Relaxed structures from a DFT study of gaseous ZnMe(SiCl3); name: methyl(trichlorosilyl)zinc

They can include metastable forms and fragments. An ion may have rearranged or come apart. Learned potentials proposed many of the starting structures.

The neutral form of ZnMe(SiCl3) (1 C, 3 Cl, 3 H, 1 Si and 1 Zn atoms, singlet), relaxed in ωB97X-D3(BJ):
9
pbc="F F F"
Zn 0.232 0.143 -0.155
C 1.665 1.033 -1.115
H 1.516 0.958 -2.196
H 1.711 2.093 -0.854
H 2.633 0.584 -0.876
Cl -2.207 -2.589 0.012
Si -1.506 -0.934 1.009
Cl -0.918 -1.581 2.869
Cl -3.126 0.295 1.306

The cation of ZnMe(SiCl3) (1 C, 3 Cl, 3 H, 1 Si and 1 Zn atoms, charge +1, doublet), relaxed in ωB97X-D3(BJ):
9
pbc="F F F"
Zn 0.219 0.134 -0.146
C 1.693 1.041 -1.124
H 1.312 1.223 -2.128
H 1.892 1.959 -0.572
H 2.53 0.345 -1.107
Cl -1.995 -2.652 0.007
Si -1.663 -1.023 1.104
Cl -0.866 -1.361 2.898
Cl -3.122 0.333 1.07

The anion of ZnMe(SiCl3) (1 C, 3 Cl, 3 H, 1 Si and 1 Zn atoms, charge -1, doublet), relaxed in ωB97X-D3(BJ):
9
pbc="F F F"
Zn 0.993 -0.591 0.013
C 1.608 1.036 -1.016
H 1.007 1.157 -1.926
H 1.471 1.942 -0.412
H 2.661 0.976 -1.307
Cl -2.187 -2.703 0.123
Si -1.289 -0.946 0.881
Cl -1.347 -1.297 2.964
Cl -2.917 0.424 0.681

The neutral form of Zn(SiCl3) (3 Cl, 1 Si and 1 Zn atoms, doublet), relaxed in ωB97X-D3(BJ):
5
pbc="F F F"
Zn 1.071 -1.464 1.661
Cl 0.847 1.886 -0.077
Si -0.017 0.023 -0.026
Cl 0.113 -0.747 -1.926
Cl -2.013 0.301 0.368

The cation of Zn(SiCl3) (3 Cl, 1 Si and 1 Zn atoms, charge +1, singlet), relaxed in ωB97X-D3(BJ):
5
pbc="F F F"
Zn 0.998 -1.366 1.56
Cl 0.906 1.842 0.008
Si -0.093 0.128 -0.146
Cl 0.179 -0.83 -1.868
Cl -1.99 0.227 0.446

The anion of Zn(SiCl3) (3 Cl, 1 Si and 1 Zn atoms, charge -1, singlet), relaxed in ωB97X-D3(BJ):
5
pbc="F F F"
Zn 0.869 -2.147 1.756
Cl 0.425 2.332 -0.634
Si 0.278 0.307 0.13
Cl 0.283 -0.751 -1.761
Cl -1.855 0.259 0.509
